Relaxed surfaces of Sm3Ru2GaGe2 (Cmcm)

Miller indices refer to the conventional cell with roughly a = 4.3 Å, b = 11.1 Å, c = 14.3 Å. A slab's termination, or an adsorbate's site, needn't be the most stable one. Unless it was free, the lattice is the bulk crystal's, which may come from another functional.

A (010) slab with N added as an adsorbate (Ga8Ge16NRu16Sm24), relaxed in RPBE with the first 36 atoms held:
65
Lattice="8.7117 0 0 0 14.532 0 0 0 24.7713" pbc="T T F"
Sm 0 1.494 6.679
Sm 4.356 1.494 6.679
Sm 0 5.772 6.679
Sm 4.356 5.772 6.679
Ge 2.178 7.967 6.922
Ge 6.534 7.967 6.922
Ge 2.178 13.831 6.922
Ge 6.534 13.831 6.922
Sm 2.178 10.899 7.031
Sm 6.534 10.899 7.031
Ga 2.178 3.633 7.618
Ga 6.534 3.633 7.618
Ru 0 8.401 8.038
Ru 4.356 8.401 8.038
Ru 0 13.397 8.038
Ru 4.356 13.397 8.038
Ru 2.178 1.198 8.658
Ru 6.534 1.198 8.658
Ru 2.178 6.068 8.658
Ru 6.534 6.068 8.658
Ga 0 10.899 9.112
Ga 4.356 10.899 9.112
Sm 0 3.633 9.704
Sm 4.356 3.633 9.704
Ge 0 0.629 9.813
Ge 4.356 0.629 9.813
Ge 0 6.637 9.813
Ge 4.356 6.637 9.813
Sm 2.178 8.887 10.179
Sm 6.534 8.887 10.179
Sm 2.178 12.911 10.179
Sm 6.534 12.911 10.179
Sm 2.178 1.621 12.092
Sm 6.534 1.621 12.092
Sm 2.178 5.645 12.092
Sm 6.534 5.645 12.092
Ge 0 7.902 12.46
Ge 4.356 7.899 12.458
Ge 0 13.896 12.46
Ge 4.356 13.899 12.458
Sm 0 10.899 12.708
Sm 4.356 10.899 12.684
Ga 0 3.633 13.147
Ga 4.356 3.633 13.145
Ru 2.187 8.432 13.616
Ru 6.525 8.432 13.616
Ru 2.187 13.366 13.616
Ru 6.525 13.366 13.616
Ru 4.356 1.141 14.233
Ru 0 1.175 14.192
Ru 0 6.091 14.192
Ru 4.356 6.125 14.233
Ga 2.163 10.899 14.722
Ga 6.548 10.899 14.722
Sm 2.186 3.633 15.238
Sm 6.526 3.633 15.238
N 0 10.899 15.232
Ge 2.162 0.726 15.322
Ge 6.55 0.726 15.322
Ge 2.162 6.54 15.322
Ge 6.55 6.54 15.322
Sm 4.356 8.678 15.623
Sm 4.356 13.12 15.623
Sm 0 8.737 15.714
Sm 0 13.061 15.714

A (010) slab with N added as an adsorbate (Ga8Ge16NRu16Sm24), relaxed in RPBE with the first 36 atoms held:
65
Lattice="8.7117 0 0 0 14.532 0 0 0 24.7713" pbc="T T F"
Sm 0 1.494 6.679
Sm 4.356 1.494 6.679
Sm 0 5.772 6.679
Sm 4.356 5.772 6.679
Ge 2.178 7.967 6.922
Ge 6.534 7.967 6.922
Ge 2.178 13.831 6.922
Ge 6.534 13.831 6.922
Sm 2.178 10.899 7.031
Sm 6.534 10.899 7.031
Ga 2.178 3.633 7.618
Ga 6.534 3.633 7.618
Ru 0 8.401 8.038
Ru 4.356 8.401 8.038
Ru 0 13.397 8.038
Ru 4.356 13.397 8.038
Ru 2.178 1.198 8.658
Ru 6.534 1.198 8.658
Ru 2.178 6.068 8.658
Ru 6.534 6.068 8.658
Ga 0 10.899 9.112
Ga 4.356 10.899 9.112
Sm 0 3.633 9.704
Sm 4.356 3.633 9.704
Ge 0 0.629 9.813
Ge 4.356 0.629 9.813
Ge 0 6.637 9.813
Ge 4.356 6.637 9.813
Sm 2.178 8.887 10.179
Sm 6.534 8.887 10.179
Sm 2.178 12.911 10.179
Sm 6.534 12.911 10.179
Sm 2.178 1.621 12.092
Sm 6.534 1.621 12.092
Sm 2.178 5.645 12.092
Sm 6.534 5.645 12.092
Ge 4.382 7.906 12.461
Ge 8.704 7.898 12.471
Ge 4.382 13.892 12.461
Ge 8.704 13.9 12.471
Sm 0.1 10.899 12.567
Sm 4.136 10.899 12.625
Ga 4.354 3.633 13.146
Ga 8.701 3.633 13.156
Ru 2.177 8.434 13.593
Ru 6.539 8.473 13.645
Ru 6.539 13.325 13.645
Ru 2.177 13.364 13.593
Ru 4.368 1.129 14.24
Ru 0.013 1.16 14.204
Ru 0.013 6.106 14.204
Ru 4.368 6.137 14.241
Ga 6.488 10.899 14.438
Ga 2.192 10.899 14.794
Sm 2.183 3.633 15.238
Sm 6.504 3.633 15.241
Ge 2.17 0.712 15.338
Ge 6.579 0.717 15.326
Ge 6.579 6.549 15.326
Ge 2.17 6.554 15.339
Sm 4.372 8.668 15.601
Sm 4.372 13.131 15.601
Sm 0.096 8.833 15.753
Sm 0.096 12.965 15.753
N 0.773 10.899 16.182
